Relaxed structures: Pm-3m LaZn(100) on R-3m BaTiF6(10-10)

4 cells of LaZn(100) on 1 of BaTiF6(10-10), with [001] along [0001]; the film is strained by −1.7% and −4.0% in the plane and +3.9% along its normal. The learned potential PET-MAD placed the film on the substrate, for up to three pairs of terminations. DFT then relaxed up to 6 Å on each side of the interface, with the rest of the substrate held and the rest of the film rigid, and the same atoms of each slab alone.

The interface (9 Ba, 54 F, 16 La, 9 Ti and 16 Zn atoms), relaxed in r2SCAN+rVV10:
104
Lattice="7.1765 0 0 0 7.3458 0 0 0 48" pbc="T T F"
F 4.718 0.002 6.655
F 7.165 1.252 7.312
F 0.005 6.113 7.313
Ti 6.004 0.004 7.981
Ba 2.388 0.004 8.265
F 4.875 1.337 8.799
F 7.14 3.68 8.823
F 4.883 6.009 8.8
F 2.309 2.408 9.352
F 2.312 4.944 9.354
F 7.057 0.005 9.579
Ti 1.176 3.676 10.175
Ba 4.8 3.675 10.235
F 2.444 0.002 10.9
F 0.134 2.379 11.015
F 0.132 4.972 11.015
F 4.696 1.285 11.624
F 2.383 3.676 11.631
F 4.697 6.062 11.624
Ba 7.161 0.002 12.316
Ti 3.585 0 12.398
F 4.849 3.673 13.007
F 2.457 1.294 13.127
F 2.457 6.052 13.127
F 7.111 2.379 13.754
F 7.111 4.967 13.754
F 4.719 0 13.874
Ba 2.392 3.673 14.5
Ti 5.981 3.673 14.5
F 0.065 0 15.127
F 4.849 2.379 15.247
F 4.849 4.967 15.247
F 2.327 1.294 15.874
F 2.327 6.052 15.874
F 7.111 3.673 15.994
Ti 1.196 0 16.621
Ba 4.784 0 16.621
F 2.457 3.673 17.248
F 0.065 1.294 17.368
F 0.065 6.052 17.368
F 4.719 2.379 17.995
F 4.719 4.967 17.995
F 2.327 0 18.115
Ba 0 3.673 18.742
Ti 3.588 3.673 18.742
F 4.849 0 19.368
F 2.457 2.379 19.488
F 2.457 4.967 19.488
F 7.111 1.294 20.115
F 7.111 6.052 20.115
F 4.719 3.673 20.235
Ti 5.984 0.001 20.834
Ba 2.405 7.345 20.845
F 0.043 3.665 21.628
F 4.878 1.282 21.681
F 4.881 6.068 21.694
F 0.019 0.004 22.321
F 2.358 2.354 22.327
F 2.359 4.986 22.331
Ba 4.799 3.67 22.88
Ti 1.247 3.669 23.064
F 2.403 0.004 23.754
F 0.128 2.414 23.993
F 0.117 4.928 23.972
F 4.735 1.431 24.574
F 2.491 3.671 24.609
F 4.744 5.908 24.627
Ba 7.171 7.337 24.837
Ti 3.636 7.342 25.192
F 2.364 1.377 26.033
F 2.307 5.973 26.007
F 5.026 0.091 26.71
La 2.198 3.673 27.044
La 5.829 3.554 27.979
La 2.655 7.322 28.118
La 5.98 7.259 28.89
Zn 0.896 2.165 29.614
Zn 0.884 5.074 29.589
Zn 3.79 2.265 29.818
Zn 3.8 4.976 29.75
La 2.228 7.309 31.734
La 5.913 3.648 31.811
La 5.733 7.342 31.912
La 2.192 3.662 32.039
Zn 0.432 1.816 33.875
Zn 4.021 1.816 33.875
Zn 0.432 5.489 33.875
Zn 4.021 5.489 33.875
La 2.226 3.653 35.816
La 5.815 3.653 35.816
La 2.226 7.326 35.816
La 5.815 7.326 35.816
Zn 0.44 1.817 37.754
Zn 4.028 1.817 37.754
Zn 0.44 5.489 37.754
Zn 4.028 5.489 37.754
La 2.231 3.646 39.674
La 5.819 3.646 39.674
La 2.231 7.319 39.674
La 5.819 7.319 39.674
Zn 0.44 1.811 41.442
Zn 4.028 1.811 41.442
Zn 0.44 5.484 41.442
Zn 4.028 5.484 41.442

The strained slab of Pm-3m LaZn(100) alone (16 La and 16 Zn atoms), relaxed in r2SCAN+rVV10:
32
Lattice="7.1765 0 0 0 7.3458 0 0 0 26.88" pbc="T T F"
La 2.24 3.652 6.796
La 5.828 3.652 6.796
La 2.24 7.325 6.796
La 5.828 7.325 6.796
Zn 0.446 1.816 8.643
Zn 4.034 1.816 8.643
Zn 0.446 5.489 8.643
Zn 4.034 5.489 8.643
La 2.239 3.652 10.571
La 5.828 3.652 10.571
La 2.239 7.325 10.571
La 5.828 7.325 10.571
Zn 0.445 1.816 12.473
Zn 4.034 1.816 12.473
Zn 0.445 5.489 12.473
Zn 4.034 5.489 12.473
La 2.24 3.652 14.415
La 5.828 3.652 14.415
La 2.24 7.325 14.415
La 5.828 7.325 14.415
Zn 0.453 1.816 16.352
Zn 4.041 1.816 16.352
Zn 0.453 5.489 16.352
Zn 4.041 5.489 16.352
La 2.244 3.646 18.272
La 5.832 3.646 18.272
La 2.244 7.319 18.272
La 5.832 7.319 18.272
Zn 0.453 1.81 20.041
Zn 4.041 1.81 20.041
Zn 0.453 5.483 20.041
Zn 4.041 5.483 20.041

The interface (9 Ba, 54 F, 16 La, 9 Ti and 16 Zn atoms), relaxed in r2SCAN+rVV10:
104
Lattice="7.1765 0 0 0 7.3458 0 0 0 48" pbc="T T F"
F 4.718 0.002 6.725
F 7.165 1.252 7.381
F 0.005 6.113 7.382
Ti 6.004 0.004 8.051
Ba 2.388 0.004 8.334
F 4.875 1.337 8.869
F 7.14 3.68 8.892
F 4.883 6.009 8.869
F 2.309 2.408 9.421
F 2.312 4.944 9.424
F 7.057 0.005 9.648
Ti 1.176 3.676 10.245
Ba 4.8 3.675 10.304
F 2.444 0.002 10.97
F 0.134 2.379 11.085
F 0.132 4.972 11.085
F 4.696 1.285 11.694
F 2.383 3.676 11.701
F 4.697 6.062 11.694
Ba 7.161 0.002 12.386
Ti 3.585 0 12.467
F 4.849 3.673 13.076
F 2.457 1.294 13.196
F 2.457 6.052 13.196
F 7.111 2.379 13.823
F 7.111 4.967 13.823
F 4.719 0 13.943
Ba 2.392 3.673 14.57
Ti 5.981 3.673 14.57
F 0.065 0 15.197
F 4.849 2.379 15.317
F 4.849 4.967 15.317
F 2.327 1.294 15.944
F 2.327 6.052 15.944
F 7.111 3.673 16.064
Ti 1.196 0 16.691
Ba 4.784 0 16.691
F 2.457 3.673 17.317
F 0.065 1.294 17.437
F 0.065 6.052 17.437
F 4.719 2.379 18.064
F 4.719 4.967 18.064
F 2.327 0 18.184
Ba 0 3.673 18.811
Ti 3.588 3.673 18.811
F 4.849 0 19.438
F 2.457 2.379 19.558
F 2.457 4.967 19.558
F 7.111 1.294 20.185
F 7.111 6.052 20.185
F 4.719 3.673 20.305
Ba 2.391 0 20.902
Ti 5.981 0 20.916
F 4.859 1.288 21.703
F 0.07 3.674 21.726
F 4.859 6.058 21.702
F 2.33 2.368 22.325
F 2.332 4.979 22.329
F 7.127 0 22.424
Ba 4.835 3.674 22.991
Ti 1.293 3.673 23.172
F 2.458 0.003 23.68
F 0.167 2.397 24.014
F 0.168 4.95 24.015
F 4.79 1.333 24.506
F 2.547 3.671 24.523
F 4.79 6.017 24.505
Ba 0.034 0.001 25.057
Ti 3.618 0.002 25.136
F 2.46 1.291 25.959
F 2.461 6.055 25.955
F 4.677 0.002 26.733
Zn 2.422 2.337 27.789
Zn 2.416 5.026 27.791
Zn 6.943 2.339 28.188
Zn 6.942 5.036 28.198
La 4.856 0.01 29.146
La 1.279 0.013 29.904
La 4.667 3.682 29.855
La 1.453 3.681 30.203
Zn 6.366 1.621 31.584
Zn 6.367 5.741 31.579
Zn 3.437 1.489 31.704
Zn 3.436 5.874 31.701
La 1.429 0.004 33.791
La 5.018 0.004 33.791
La 1.429 3.677 33.791
La 5.018 3.677 33.791
Zn 3.224 1.841 35.733
Zn 6.812 1.841 35.733
Zn 3.224 5.513 35.733
Zn 6.812 5.513 35.733
La 1.429 0.004 37.601
La 5.017 0.004 37.601
La 1.429 3.677 37.601
La 5.017 3.677 37.601
Zn 3.227 1.837 39.607
Zn 6.816 1.837 39.607
Zn 3.227 5.509 39.607
Zn 6.816 5.509 39.607
La 1.43 3.67 41.368
La 5.019 3.67 41.368
La 1.43 7.343 41.368
La 5.019 7.343 41.368

The strained slab of Pm-3m LaZn(100) alone (16 La and 16 Zn atoms), relaxed in r2SCAN+rVV10:
32
Lattice="7.1765 0 0 0 7.3458 0 0 0 26.88" pbc="T T F"
Zn 0.066 2.331 6.742
Zn 2.796 2.331 6.741
Zn 0.066 5.035 6.735
Zn 2.796 5.035 6.734
La 5.019 0.011 7.778
La 1.432 0.009 8.45
La 5.019 3.689 8.551
La 1.432 3.691 8.992
Zn 3.548 1.494 10.249
Zn 6.492 1.494 10.248
Zn 3.551 5.885 10.256
Zn 6.489 5.884 10.255
La 1.432 0.024 12.421
La 5.021 0.024 12.421
La 1.432 3.696 12.421
La 5.021 3.696 12.421
Zn 3.227 1.86 14.362
Zn 6.815 1.86 14.362
Zn 3.227 5.533 14.362
Zn 6.815 5.533 14.362
La 1.432 0.024 16.231
La 5.02 0.024 16.231
La 1.432 3.696 16.231
La 5.02 3.696 16.231
Zn 3.23 1.856 18.236
Zn 6.818 1.856 18.236
Zn 3.23 5.529 18.236
Zn 6.818 5.529 18.236
La 1.433 0.017 19.998
La 5.021 0.017 19.998
La 1.433 3.69 19.998
La 5.021 3.69 19.998
